Relaxed structures from a DFT study of these cases:
- a single Mo adatom on bare GaN(10-10)
- a 2-atom Mo cluster on bare GaN(10-10)
- a 3-atom Mo cluster on bare GaN(10-10)
- a 4-atom Mo cluster on bare GaN(10-10)
- a 5-atom Mo cluster on bare GaN(10-10)
- a 6-atom Mo cluster on bare GaN(10-10)

They can include metastable forms and reference structures, such as a clean host or a free molecule. Learned potentials proposed many of the starting structures, and made any amorphous part.

A slab (Ga48Mo3N48, net moment 2 μB), relaxed in r2SCAN+rVV10 with the first 48 atoms held:
99
Lattice="10.8451 0 0 -4.9375 9.0948 0 0 0 27.6" pbc="T T F"
N 8.517 0.959 2
N 0.464 2.475 2
N 3.256 3.991 2
N 6.048 5.507 2
N -2.005 7.022 2
N 0.787 8.538 2
Ga 1.319 0.9 2.248
Ga 4.111 2.416 2.248
Ga 6.903 3.932 2.248
Ga -1.15 5.448 2.248
Ga 1.642 6.964 2.248
Ga 4.434 8.479 2.248
Ga 6.825 0.746 2.797
Ga -1.228 2.262 2.797
Ga 1.564 3.778 2.797
Ga 4.356 5.293 2.797
Ga -3.697 6.809 2.797
Ga -0.904 8.325 2.797
N 3.105 0.939 2.882
N 5.898 2.455 2.882
N -2.156 3.97 2.882
N 0.637 5.486 2.882
N 3.429 7.002 2.882
N -4.624 8.518 2.882
N 7.118 0.207 4.729
N -0.935 1.723 4.729
N 1.857 3.238 4.729
N 4.649 4.754 4.729
N -3.404 6.27 4.729
N -0.612 7.786 4.729
Ga -0.011 0.02 4.779
Ga 2.781 1.536 4.779
Ga 5.573 3.052 4.779
Ga -2.48 4.567 4.779
Ga 0.312 6.083 4.779
Ga 3.105 7.599 4.779
N 1.699 0.199 5.649
Ga 8.215 1.514 5.622
N 4.491 1.715 5.649
Ga 0.162 3.03 5.622
N 7.284 3.231 5.649
Ga 2.955 4.546 5.622
N -0.77 4.747 5.649
Ga 5.747 6.062 5.622
N 2.023 6.263 5.649
Ga -2.306 7.578 5.622
N 4.815 7.778 5.649
Ga 0.486 9.093 5.622
Ga 1.396 0.759 7.512
N 8.52 0.961 7.465
Ga 4.179 2.272 7.49
N 0.45 2.47 7.496
Ga 6.987 3.796 7.49
N 3.248 3.985 7.48
Ga -1.074 5.306 7.512
N 6.057 5.51 7.48
Ga 1.711 6.825 7.505
N -1.993 7.031 7.496
Ga 4.513 8.346 7.505
N 0.784 8.536 7.465
Ga 4.334 5.334 8.327
Ga 6.816 0.762 8.361
N 3.104 0.966 8.415
Ga 9.578 2.262 8.4
N 5.885 2.478 8.36
Ga 1.536 3.808 8.355
N 8.667 3.987 8.415
N 0.617 5.513 8.415
Ga -3.707 6.85 8.355
N 3.416 7.025 8.38
Ga -0.884 8.358 8.4
N -4.636 8.549 8.415
N 7.126 0.191 10.152
Ga 5.592 3.017 10.196
N 4.664 4.726 10.211
Ga 2.786 1.486 10.302
N 9.889 1.688 10.287
N 1.869 3.205 10.262
Ga -2.441 4.536 10.302
N -3.383 6.242 10.262
Ga 3.112 7.586 10.291
N -0.571 7.784 10.287
Ga 0.322 6.055 10.35
Ga -4.93 9.092 10.35
Ga 0.072 3.149 10.893
Ga 2.884 4.691 10.876
Ga 5.664 6.2 10.876
Ga -2.357 7.718 10.893
N 4.506 1.732 11.117
N 7.261 3.228 11.118
N 2.031 6.268 11.123
N 4.806 7.774 11.123
N 1.712 0.199 11.158
Ga 8.185 1.418 11.232
N -0.776 4.736 11.158
Ga 0.583 9.065 11.232
Mo 4.943 1.823 13.095
Mo 6.944 2.912 13.094
Mo 6.874 0.657 13.487

A slab (Ga48Mo3N48), relaxed in r2SCAN+rVV10 with the first 48 atoms held:
99
Lattice="10.8451 0 0 -4.9375 9.0948 0 0 0 27.6" pbc="T T F"
N 8.517 0.959 2
N 0.464 2.475 2
N 3.256 3.991 2
N 6.048 5.507 2
N -2.005 7.022 2
N 0.787 8.538 2
Ga 1.319 0.9 2.248
Ga 4.111 2.416 2.248
Ga 6.903 3.932 2.248
Ga -1.15 5.448 2.248
Ga 1.642 6.964 2.248
Ga 4.434 8.479 2.248
Ga 6.825 0.746 2.797
Ga -1.228 2.262 2.797
Ga 1.564 3.778 2.797
Ga 4.356 5.293 2.797
Ga -3.697 6.809 2.797
Ga -0.904 8.325 2.797
N 3.105 0.939 2.882
N 5.898 2.455 2.882
N -2.156 3.97 2.882
N 0.637 5.486 2.882
N 3.429 7.002 2.882
N -4.624 8.518 2.882
N 7.118 0.207 4.729
N -0.935 1.723 4.729
N 1.857 3.238 4.729
N 4.649 4.754 4.729
N -3.404 6.27 4.729
N -0.612 7.786 4.729
Ga -0.011 0.02 4.779
Ga 2.781 1.536 4.779
Ga 5.573 3.052 4.779
Ga -2.48 4.567 4.779
Ga 0.312 6.083 4.779
Ga 3.105 7.599 4.779
N 1.699 0.199 5.649
Ga 8.215 1.514 5.622
N 4.491 1.715 5.649
Ga 0.162 3.03 5.622
N 7.284 3.231 5.649
Ga 2.955 4.546 5.622
N -0.77 4.747 5.649
Ga 5.747 6.062 5.622
N 2.023 6.263 5.649
Ga -2.306 7.578 5.622
N 4.815 7.778 5.649
Ga 0.486 9.093 5.622
Ga 1.392 0.754 7.53
N 8.528 0.959 7.478
Ga 4.17 2.275 7.496
N 0.467 2.479 7.492
Ga 6.989 3.806 7.496
N 3.246 3.988 7.462
Ga -1.068 5.306 7.531
N 6.056 5.513 7.462
Ga 1.702 6.812 7.491
N -2.01 7.022 7.492
Ga 4.529 8.347 7.491
N 0.781 8.528 7.478
Ga 6.811 0.771 8.318
N 5.894 2.46 8.344
Ga 4.344 5.315 8.346
N 3.096 0.966 8.429
Ga -1.239 2.291 8.364
Ga 1.565 3.816 8.384
N 8.672 3.993 8.429
N 0.635 5.525 8.447
Ga 7.116 6.829 8.384
N 3.414 7.029 8.35
Ga -0.923 8.35 8.364
N 6.19 8.54 8.447
N 4.672 4.713 10.115
N 7.122 0.198 10.223
Ga 5.585 3.03 10.198
N 1.85 3.218 10.25
N -3.383 6.265 10.25
Ga 3.115 7.579 10.17
N 9.902 1.686 10.28
N -0.577 7.772 10.28
Ga 2.782 1.518 10.363
Ga -2.465 4.556 10.363
Ga 0.365 6.054 10.388
Ga 5.893 9.055 10.388
Ga 5.344 0.173 10.894
Ga 8.112 1.676 10.894
Ga 0.08 3.166 10.897
Ga -2.376 7.721 10.897
N 1.692 0.196 11.158
N 4.504 1.774 11.17
N 7.226 3.252 11.17
Ga 2.97 4.498 11.154
N -0.762 4.751 11.158
Ga 5.778 6.023 11.154
N 2.089 6.298 11.204
N 4.749 7.742 11.204
Mo 3.693 6.517 12.649
Mo 4.89 4.311 12.845
Mo 4.148 5.679 14.602

A slab (Ga48Mo3N48), relaxed in r2SCAN+rVV10 with the first 48 atoms held:
99
Lattice="10.8451 0 0 -4.9375 9.0948 0 0 0 27.6" pbc="T T F"
N 8.517 0.959 2
N 0.464 2.475 2
N 3.256 3.991 2
N 6.048 5.507 2
N -2.005 7.022 2
N 0.787 8.538 2
Ga 1.319 0.9 2.248
Ga 4.111 2.416 2.248
Ga 6.903 3.932 2.248
Ga -1.15 5.448 2.248
Ga 1.642 6.964 2.248
Ga 4.434 8.479 2.248
Ga 6.825 0.746 2.797
Ga -1.228 2.262 2.797
Ga 1.564 3.778 2.797
Ga 4.356 5.293 2.797
Ga -3.697 6.809 2.797
Ga -0.904 8.325 2.797
N 3.105 0.939 2.882
N 5.898 2.455 2.882
N -2.156 3.97 2.882
N 0.637 5.486 2.882
N 3.429 7.002 2.882
N -4.624 8.518 2.882
N 7.118 0.207 4.729
N -0.935 1.723 4.729
N 1.857 3.238 4.729
N 4.649 4.754 4.729
N -3.404 6.27 4.729
N -0.612 7.786 4.729
Ga -0.011 0.02 4.779
Ga 2.781 1.536 4.779
Ga 5.573 3.052 4.779
Ga -2.48 4.567 4.779
Ga 0.312 6.083 4.779
Ga 3.105 7.599 4.779
N 1.699 0.199 5.649
Ga 8.215 1.514 5.622
N 4.491 1.715 5.649
Ga 0.162 3.03 5.622
N 7.284 3.231 5.649
Ga 2.955 4.546 5.622
N -0.77 4.747 5.649
Ga 5.747 6.062 5.622
N 2.023 6.263 5.649
Ga -2.306 7.578 5.622
N 4.815 7.778 5.649
Ga 0.486 9.093 5.622
Ga 1.401 0.759 7.531
N 8.524 0.966 7.462
Ga 4.171 2.264 7.492
N 0.459 2.474 7.492
Ga 6.997 3.799 7.492
N 3.25 3.981 7.478
Ga -1.076 5.302 7.531
N 6.06 5.506 7.478
Ga 1.701 6.823 7.495
N -2.002 7.026 7.492
Ga 4.521 8.353 7.495
N 0.778 8.535 7.462
Ga 6.813 0.769 8.346
Ga 4.344 5.317 8.318
N 3.427 7.006 8.342
N 3.103 0.978 8.448
Ga 9.585 2.283 8.383
N 5.882 2.483 8.353
Ga 1.546 3.803 8.364
N 8.658 3.994 8.448
N 0.628 5.513 8.429
Ga -3.708 6.839 8.364
Ga -0.905 8.363 8.384
N 6.203 8.54 8.43
N 7.141 0.164 10.112
N -0.912 1.719 10.249
Ga 5.585 3.03 10.177
N 4.654 4.746 10.225
Ga 3.117 7.577 10.19
N -0.621 7.765 10.249
N 1.893 3.227 10.281
N 7.431 6.234 10.281
Ga 0.003 0.01 10.364
Ga 2.834 1.507 10.39
Ga 8.361 4.507 10.39
Ga 0.313 6.066 10.364
Ga 0.094 3.174 10.897
Ga 2.875 4.724 10.896
Ga 5.641 6.225 10.896
Ga -2.39 7.714 10.898
N 1.706 0.204 11.159
Ga 8.248 1.478 11.152
N 4.558 1.749 11.207
N 7.219 3.194 11.207
N -0.776 4.744 11.159
N 2.036 6.327 11.172
N 4.754 7.802 11.172
Ga 0.499 9.047 11.151
Mo 6.169 1.954 12.659
Mo 2.432 8.838 12.815
Mo 6.637 1.093 14.595

A slab (Ga48Mo3N48, net moment 2 μB), relaxed in r2SCAN+rVV10 with the first 48 atoms held:
99
Lattice="10.8451 0 0 -4.9375 9.0948 0 0 0 27.6" pbc="T T F"
N 8.517 0.959 2
N 0.464 2.475 2
N 3.256 3.991 2
N 6.048 5.507 2
N -2.005 7.022 2
N 0.787 8.538 2
Ga 1.319 0.9 2.248
Ga 4.111 2.416 2.248
Ga 6.903 3.932 2.248
Ga -1.15 5.448 2.248
Ga 1.642 6.964 2.248
Ga 4.434 8.479 2.248
Ga 6.825 0.746 2.797
Ga -1.228 2.262 2.797
Ga 1.564 3.778 2.797
Ga 4.356 5.293 2.797
Ga -3.697 6.809 2.797
Ga -0.904 8.325 2.797
N 3.105 0.939 2.882
N 5.898 2.455 2.882
N -2.156 3.97 2.882
N 0.637 5.486 2.882
N 3.429 7.002 2.882
N -4.624 8.518 2.882
N 7.118 0.207 4.729
N -0.935 1.723 4.729
N 1.857 3.238 4.729
N 4.649 4.754 4.729
N -3.404 6.27 4.729
N -0.612 7.786 4.729
Ga -0.011 0.02 4.779
Ga 2.781 1.536 4.779
Ga 5.573 3.052 4.779
Ga -2.48 4.567 4.779
Ga 0.312 6.083 4.779
Ga 3.105 7.599 4.779
N 1.699 0.199 5.649
Ga 8.215 1.514 5.622
N 4.491 1.715 5.649
Ga 0.162 3.03 5.622
N 7.284 3.231 5.649
Ga 2.955 4.546 5.622
N -0.77 4.747 5.649
Ga 5.747 6.062 5.622
N 2.023 6.263 5.649
Ga -2.306 7.578 5.622
N 4.815 7.778 5.649
Ga 0.486 9.093 5.622
Ga 1.399 0.771 7.494
N 8.519 0.962 7.48
Ga 4.186 2.29 7.518
N 0.475 2.476 7.469
Ga 6.967 3.792 7.491
N 3.251 3.999 7.496
Ga -1.069 5.313 7.488
N 6.038 5.499 7.461
Ga 1.724 6.812 7.517
N -2.002 7.022 7.461
Ga 4.499 8.338 7.503
N 0.787 8.536 7.489
Ga 7.108 6.855 8.314
Ga 6.823 0.767 8.36
N 3.088 0.963 8.419
Ga -1.198 2.266 8.383
N 5.901 2.482 8.442
Ga 1.537 3.777 8.412
N 8.689 3.962 8.356
Ga 4.355 5.334 8.401
N 0.608 5.497 8.419
N 3.412 7.034 8.416
Ga -0.934 8.35 8.352
N -4.637 8.563 8.38
N 7.428 6.21 10.084
N -0.894 1.709 10.241
Ga -2.438 4.516 10.171
N -0.572 7.76 10.231
N 7.15 0.192 10.28
Ga 2.79 1.514 10.313
Ga 5.541 3.039 10.331
N 1.824 3.195 10.277
N 4.664 4.746 10.263
Ga 0.378 6.018 10.312
Ga 5.879 9.039 10.274
Ga 3.171 7.538 10.361
Ga 5.368 0.137 10.906
Ga 8.219 1.613 10.914
Ga 2.878 4.643 10.882
Mo -2.332 7.447 11.115
N 4.852 7.753 11.149
N 1.711 0.128 11.209
N 4.486 1.705 11.164
N 7.317 3.251 11.229
N -0.807 4.74 11.189
N 2.035 6.241 11.151
Ga 5.719 6.094 11.334
Ga 0.195 2.929 11.509
Mo 7.182 4.528 12.848
Mo -1.721 5.657 12.753
Ga 1.224 0.715 13.129

A slab (Ga48Mo3N48, net moment 2 μB), relaxed in PBEsol with the first 48 atoms held:
99
Lattice="10.8451 0 0 -4.9375 9.0948 0 0 0 27.6" pbc="T T F"
N 8.517 0.959 2
N 0.464 2.475 2
N 3.256 3.991 2
N 6.048 5.507 2
N -2.005 7.022 2
N 0.787 8.538 2
Ga 1.319 0.9 2.248
Ga 4.111 2.416 2.248
Ga 6.903 3.932 2.248
Ga -1.15 5.448 2.248
Ga 1.642 6.964 2.248
Ga 4.434 8.479 2.248
Ga 6.825 0.746 2.797
Ga -1.228 2.262 2.797
Ga 1.564 3.778 2.797
Ga 4.356 5.293 2.797
Ga -3.697 6.809 2.797
Ga -0.904 8.325 2.797
N 3.105 0.939 2.882
N 5.898 2.455 2.882
N -2.156 3.97 2.882
N 0.637 5.486 2.882
N 3.429 7.002 2.882
N -4.624 8.518 2.882
N 7.118 0.207 4.729
N -0.935 1.723 4.729
N 1.857 3.238 4.729
N 4.649 4.754 4.729
N -3.404 6.27 4.729
N -0.612 7.786 4.729
Ga -0.011 0.02 4.779
Ga 2.781 1.536 4.779
Ga 5.573 3.052 4.779
Ga -2.48 4.567 4.779
Ga 0.312 6.083 4.779
Ga 3.105 7.599 4.779
N 1.699 0.199 5.649
Ga 8.215 1.514 5.622
N 4.491 1.715 5.649
Ga 0.162 3.03 5.622
N 7.284 3.231 5.649
Ga 2.955 4.546 5.622
N -0.77 4.747 5.649
Ga 5.747 6.062 5.622
N 2.023 6.263 5.649
Ga -2.306 7.578 5.622
N 4.815 7.778 5.649
Ga 0.486 9.093 5.622
Ga 1.397 0.759 7.516
N 8.52 0.961 7.469
Ga 4.179 2.273 7.494
N 0.45 2.47 7.5
Ga 6.986 3.797 7.494
N 3.248 3.987 7.483
Ga -1.074 5.305 7.516
N 6.056 5.511 7.483
Ga 1.712 6.825 7.51
N -1.993 7.032 7.5
Ga 4.513 8.345 7.51
N 0.783 8.537 7.469
Ga 4.334 5.334 8.337
Ga 6.816 0.762 8.368
N 3.104 0.966 8.424
Ga 9.579 2.261 8.41
N 5.885 2.477 8.368
Ga 1.537 3.808 8.364
N 8.667 3.986 8.424
N 0.617 5.514 8.424
Ga -3.707 6.849 8.365
N 3.415 7.027 8.391
Ga -0.883 8.357 8.41
N -4.637 8.549 8.424
N 7.125 0.194 10.164
Ga 5.592 3.017 10.208
N 4.664 4.726 10.219
Ga 2.784 1.484 10.312
N 9.887 1.685 10.301
N 1.87 3.205 10.274
Ga -2.438 4.537 10.312
N -3.383 6.24 10.274
Ga 3.112 7.586 10.305
N -0.568 7.785 10.301
Ga 0.324 6.054 10.36
Ga -4.93 9.089 10.361
Ga 0.069 3.153 10.899
Ga 2.885 4.692 10.891
Ga 5.662 6.2 10.892
Ga -2.358 7.722 10.899
N 4.504 1.732 11.135
N 7.262 3.23 11.135
N 2.03 6.271 11.148
N 4.804 7.777 11.148
N 1.709 0.202 11.178
N -0.777 4.74 11.178
Ga 0.584 9.067 11.25
Ga 8.184 1.417 11.25
Mo 4.945 1.829 13.097
Mo 6.942 2.914 13.097
Mo 6.87 0.664 13.493

A slab (Ga48Mo3N48, net moment 2 μB), relaxed in rev-vdW-DF2 with the first 48 atoms held:
99
Lattice="10.8451 0 0 -4.9375 9.0948 0 0 0 27.6" pbc="T T F"
N 8.517 0.959 2
N 0.464 2.475 2
N 3.256 3.991 2
N 6.048 5.507 2
N -2.005 7.022 2
N 0.787 8.538 2
Ga 1.319 0.9 2.248
Ga 4.111 2.416 2.248
Ga 6.903 3.932 2.248
Ga -1.15 5.448 2.248
Ga 1.642 6.964 2.248
Ga 4.434 8.479 2.248
Ga 6.825 0.746 2.797
Ga -1.228 2.262 2.797
Ga 1.564 3.778 2.797
Ga 4.356 5.293 2.797
Ga -3.697 6.809 2.797
Ga -0.904 8.325 2.797
N 3.105 0.939 2.882
N 5.898 2.455 2.882
N -2.156 3.97 2.882
N 0.637 5.486 2.882
N 3.429 7.002 2.882
N -4.624 8.518 2.882
N 7.118 0.207 4.729
N -0.935 1.723 4.729
N 1.857 3.238 4.729
N 4.649 4.754 4.729
N -3.404 6.27 4.729
N -0.612 7.786 4.729
Ga -0.011 0.02 4.779
Ga 2.781 1.536 4.779
Ga 5.573 3.052 4.779
Ga -2.48 4.567 4.779
Ga 0.312 6.083 4.779
Ga 3.105 7.599 4.779
N 1.699 0.199 5.649
Ga 8.215 1.514 5.622
N 4.491 1.715 5.649
Ga 0.162 3.03 5.622
N 7.284 3.231 5.649
Ga 2.955 4.546 5.622
N -0.77 4.747 5.649
Ga 5.747 6.062 5.622
N 2.023 6.263 5.649
Ga -2.306 7.578 5.622
N 4.815 7.778 5.649
Ga 0.486 9.093 5.622
Ga 1.398 0.755 7.535
N 8.52 0.962 7.484
Ga 4.181 2.268 7.511
N 0.449 2.471 7.515
Ga 6.989 3.793 7.511
N 3.248 3.986 7.497
Ga -1.072 5.302 7.536
N 6.056 5.511 7.497
Ga 1.713 6.821 7.528
N -1.994 7.032 7.515
Ga 4.515 8.342 7.528
N 0.783 8.537 7.484
Ga 6.82 0.755 8.404
Ga 9.582 2.257 8.443
N 5.886 2.476 8.402
Ga 1.539 3.804 8.399
Ga 4.337 5.33 8.37
Ga -3.705 6.845 8.399
N 3.415 7.027 8.427
Ga -0.882 8.352 8.443
N 3.104 0.966 8.462
N 8.667 3.986 8.462
N 0.617 5.514 8.463
N -4.637 8.55 8.463
N 7.123 0.196 10.216
N 9.884 1.685 10.348
Ga 5.595 3.011 10.25
N 1.869 3.204 10.319
N 4.665 4.725 10.263
N -3.382 6.241 10.319
N -0.567 7.787 10.348
Ga 2.789 1.482 10.364
Ga -2.438 4.532 10.364
Ga 0.324 6.05 10.416
Ga 3.114 7.582 10.354
Ga -4.927 9.087 10.416
Ga 0.074 3.143 10.988
Ga 2.891 4.683 10.978
Ga 5.667 6.189 10.979
Ga -2.353 7.713 10.988
N 4.507 1.74 11.208
N 7.255 3.232 11.208
N 2.03 6.272 11.222
N 4.803 7.778 11.222
N 1.711 0.206 11.258
Ga 8.188 1.407 11.328
N -0.781 4.74 11.258
Ga 0.591 9.057 11.327
Mo 4.926 1.845 13.183
Mo 6.938 2.938 13.183
Mo 6.864 0.674 13.596

A slab (Ga48Mo3N48, net moment 0.5 μB), relaxed in PBEsol with the first 48 atoms held:
99
Lattice="10.8451 0 0 -4.9375 9.0948 0 0 0 27.6" pbc="T T F"
N 8.517 0.959 2
N 0.464 2.475 2
N 3.256 3.991 2
N 6.048 5.507 2
N -2.005 7.022 2
N 0.787 8.538 2
Ga 1.319 0.9 2.248
Ga 4.111 2.416 2.248
Ga 6.903 3.932 2.248
Ga -1.15 5.448 2.248
Ga 1.642 6.964 2.248
Ga 4.434 8.479 2.248
Ga 6.825 0.746 2.797
Ga -1.228 2.262 2.797
Ga 1.564 3.778 2.797
Ga 4.356 5.293 2.797
Ga -3.697 6.809 2.797
Ga -0.904 8.325 2.797
N 3.105 0.939 2.882
N 5.898 2.455 2.882
N -2.156 3.97 2.882
N 0.637 5.486 2.882
N 3.429 7.002 2.882
N -4.624 8.518 2.882
N 7.118 0.207 4.729
N -0.935 1.723 4.729
N 1.857 3.238 4.729
N 4.649 4.754 4.729
N -3.404 6.27 4.729
N -0.612 7.786 4.729
Ga -0.011 0.02 4.779
Ga 2.781 1.536 4.779
Ga 5.573 3.052 4.779
Ga -2.48 4.567 4.779
Ga 0.312 6.083 4.779
Ga 3.105 7.599 4.779
N 1.699 0.199 5.649
Ga 8.215 1.514 5.622
N 4.491 1.715 5.649
Ga 0.162 3.03 5.622
N 7.284 3.231 5.649
Ga 2.955 4.546 5.622
N -0.77 4.747 5.649
Ga 5.747 6.062 5.622
N 2.023 6.263 5.649
Ga -2.306 7.578 5.622
N 4.815 7.778 5.649
Ga 0.486 9.093 5.622
Ga 1.401 0.758 7.535
N 8.523 0.969 7.476
Ga 4.173 2.261 7.498
N 0.466 2.479 7.5
Ga 6.999 3.795 7.498
N 3.252 3.974 7.486
Ga -1.076 5.301 7.535
N 6.064 5.501 7.486
Ga 1.692 6.818 7.483
N -2.009 7.023 7.5
Ga 4.529 8.358 7.483
N 0.776 8.538 7.476
Ga 4.356 5.293 8.327
N 3.438 6.985 8.303
Ga 6.807 0.78 8.351
Ga 9.593 2.296 8.381
N 5.878 2.49 8.392
Ga 1.554 3.805 8.381
Ga 7.131 6.833 8.381
Ga -0.92 8.363 8.381
N 3.099 0.984 8.473
N 8.655 4 8.473
N 0.632 5.517 8.453
N 6.197 8.539 8.453
N 7.154 0.141 10.126
Ga 3.132 7.549 10.101
N -0.885 1.74 10.247
Ga 5.583 3.034 10.231
N -0.654 7.753 10.247
N 1.906 3.253 10.319
N 4.647 4.758 10.265
N 7.402 6.237 10.319
Ga -0.002 0.019 10.375
Ga 2.833 1.518 10.416
Ga 8.352 4.515 10.416
Ga 0.308 6.075 10.375
Ga 0.102 3.2 10.92
Ga -2.416 7.721 10.92
Ga 2.868 4.762 10.951
Ga 5.612 6.252 10.951
Ga 8.278 1.514 11.101
Ga 0.452 9.041 11.101
N 1.693 0.22 11.195
N -0.783 4.764 11.195
N 2.036 6.399 11.218
N 4.693 7.842 11.218
N 4.568 1.735 11.261
N 7.226 3.178 11.261
Mo 2.51 8.695 12.517
Mo 6.252 1.801 12.672
Mo 6.821 0.754 14.474

A slab (Ga48Mo3N48, net moment 0.5 μB), relaxed in rev-vdW-DF2 with the first 48 atoms held:
99
Lattice="10.8451 0 0 -4.9375 9.0948 0 0 0 27.6" pbc="T T F"
N 8.517 0.959 2
N 0.464 2.475 2
N 3.256 3.991 2
N 6.048 5.507 2
N -2.005 7.022 2
N 0.787 8.538 2
Ga 1.319 0.9 2.248
Ga 4.111 2.416 2.248
Ga 6.903 3.932 2.248
Ga -1.15 5.448 2.248
Ga 1.642 6.964 2.248
Ga 4.434 8.479 2.248
Ga 6.825 0.746 2.797
Ga -1.228 2.262 2.797
Ga 1.564 3.778 2.797
Ga 4.356 5.293 2.797
Ga -3.697 6.809 2.797
Ga -0.904 8.325 2.797
N 3.105 0.939 2.882
N 5.898 2.455 2.882
N -2.156 3.97 2.882
N 0.637 5.486 2.882
N 3.429 7.002 2.882
N -4.624 8.518 2.882
N 7.118 0.207 4.729
N -0.935 1.723 4.729
N 1.857 3.238 4.729
N 4.649 4.754 4.729
N -3.404 6.27 4.729
N -0.612 7.786 4.729
Ga -0.011 0.02 4.779
Ga 2.781 1.536 4.779
Ga 5.573 3.052 4.779
Ga -2.48 4.567 4.779
Ga 0.312 6.083 4.779
Ga 3.105 7.599 4.779
N 1.699 0.199 5.649
Ga 8.215 1.514 5.622
N 4.491 1.715 5.649
Ga 0.162 3.03 5.622
N 7.284 3.231 5.649
Ga 2.955 4.546 5.622
N -0.77 4.747 5.649
Ga 5.747 6.062 5.622
N 2.023 6.263 5.649
Ga -2.306 7.578 5.622
N 4.815 7.778 5.649
Ga 0.486 9.093 5.622
N 8.524 0.969 7.489
Ga 4.173 2.258 7.516
N 0.465 2.481 7.514
Ga 7.001 3.793 7.516
N 3.25 3.977 7.5
N 6.063 5.504 7.5
Ga 1.694 6.814 7.503
N -2.01 7.024 7.514
Ga 4.532 8.355 7.502
N 0.774 8.537 7.49
Ga 1.402 0.756 7.555
Ga -1.074 5.299 7.555
N 3.436 6.989 8.344
Ga 6.811 0.772 8.382
Ga 9.596 2.29 8.416
N 5.879 2.488 8.423
Ga 1.556 3.802 8.417
Ga 4.357 5.292 8.364
Ga 7.132 6.829 8.417
Ga -0.917 8.358 8.416
N 3.099 0.984 8.511
N 8.655 4 8.511
N 0.631 5.518 8.489
N 6.197 8.54 8.489
N 7.15 0.147 10.171
Ga 3.132 7.548 10.16
N -0.887 1.736 10.294
Ga 5.586 3.029 10.273
N 4.648 4.756 10.308
N -0.649 7.752 10.294
Ga 0.002 0.012 10.432
N 1.904 3.252 10.363
Ga 0.312 6.068 10.432
N 7.404 6.237 10.363
Ga 2.833 1.515 10.469
Ga 8.354 4.513 10.469
Ga 0.107 3.186 11.01
Ga 2.879 4.745 11.049
Ga 5.621 6.234 11.049
Ga -2.407 7.709 11.01
Ga 8.279 1.507 11.178
Ga 0.457 9.036 11.178
N 1.694 0.219 11.275
N 4.569 1.738 11.327
N 7.222 3.179 11.327
N -0.783 4.761 11.275
N 2.038 6.394 11.287
N 4.696 7.837 11.287
Mo 2.506 8.702 12.638
Mo 6.242 1.82 12.768
Mo 6.808 0.777 14.596

A slab (Ga48Mo4N48), relaxed in r2SCAN+rVV10 with the first 48 atoms held:
100
Lattice="10.8451 0 0 -4.9375 9.0948 0 0 0 27.6" pbc="T T F"
N 8.517 0.959 2
N 0.464 2.475 2
N 3.256 3.991 2
N 6.048 5.507 2
N -2.005 7.022 2
N 0.787 8.538 2
Ga 1.319 0.9 2.248
Ga 4.111 2.416 2.248
Ga 6.903 3.932 2.248
Ga -1.15 5.448 2.248
Ga 1.642 6.964 2.248
Ga 4.434 8.479 2.248
Ga 6.825 0.746 2.797
Ga -1.228 2.262 2.797
Ga 1.564 3.778 2.797
Ga 4.356 5.293 2.797
Ga -3.697 6.809 2.797
Ga -0.904 8.325 2.797
N 3.105 0.939 2.882
N 5.898 2.455 2.882
N -2.156 3.97 2.882
N 0.637 5.486 2.882
N 3.429 7.002 2.882
N -4.624 8.518 2.882
N 7.118 0.207 4.729
N -0.935 1.723 4.729
N 1.857 3.238 4.729
N 4.649 4.754 4.729
N -3.404 6.27 4.729
N -0.612 7.786 4.729
Ga -0.011 0.02 4.779
Ga 2.781 1.536 4.779
Ga 5.573 3.052 4.779
Ga -2.48 4.567 4.779
Ga 0.312 6.083 4.779
Ga 3.105 7.599 4.779
N 1.699 0.199 5.649
Ga 8.215 1.514 5.622
N 4.491 1.715 5.649
Ga 0.162 3.03 5.622
N 7.284 3.231 5.649
Ga 2.955 4.546 5.622
N -0.77 4.747 5.649
Ga 5.747 6.062 5.622
N 2.023 6.263 5.649
Ga -2.306 7.578 5.622
N 4.815 7.778 5.649
Ga 0.486 9.093 5.622
N 8.536 0.966 7.442
N 0.771 8.524 7.44
Ga 1.403 0.764 7.533
Ga 4.178 2.278 7.508
N 0.481 2.486 7.485
Ga 6.976 3.802 7.506
N 3.258 3.987 7.48
Ga -1.07 5.298 7.522
N 6.039 5.505 7.486
Ga 1.716 6.818 7.498
N -2.018 7.011 7.48
Ga 4.516 8.341 7.5
Ga 6.794 0.802 8.261
Ga -1.24 2.292 8.346
Ga -0.924 8.357 8.34
N 5.868 2.506 8.413
Ga 1.587 3.795 8.412
N 8.657 3.997 8.441
Ga 4.34 5.283 8.396
N 0.643 5.499 8.42
Ga 7.126 6.817 8.369
N 3.436 6.996 8.384
N 6.203 8.526 8.439
N 3.105 0.979 8.458
N 7.129 0.17 9.986
N -0.889 1.705 10.182
Ga 3.1 7.577 10.213
N -0.634 7.715 10.166
Ga 0.037 0.02 10.342
Ga 5.587 3.012 10.33
N 1.918 3.244 10.307
N 4.636 4.75 10.292
Ga 0.311 6.02 10.31
N 7.405 6.232 10.309
Ga 2.848 1.516 10.416
Ga 8.375 4.505 10.372
Ga 0.112 3.149 10.885
Ga -2.373 7.705 10.88
Ga 8.222 1.407 10.972
Ga 5.612 6.222 10.966
Ga 0.544 9.016 10.952
N 1.722 0.193 11.18
N 7.287 3.155 11.218
N -0.769 4.723 11.161
N 1.991 6.354 11.228
N 4.602 1.643 11.268
Ga 2.931 4.619 11.35
N 4.741 7.866 11.289
Mo 1.71 7.666 12.911
Mo 3.482 8.858 12.983
Mo 5.598 1.154 13.168
Mo 7.347 2.348 13.158
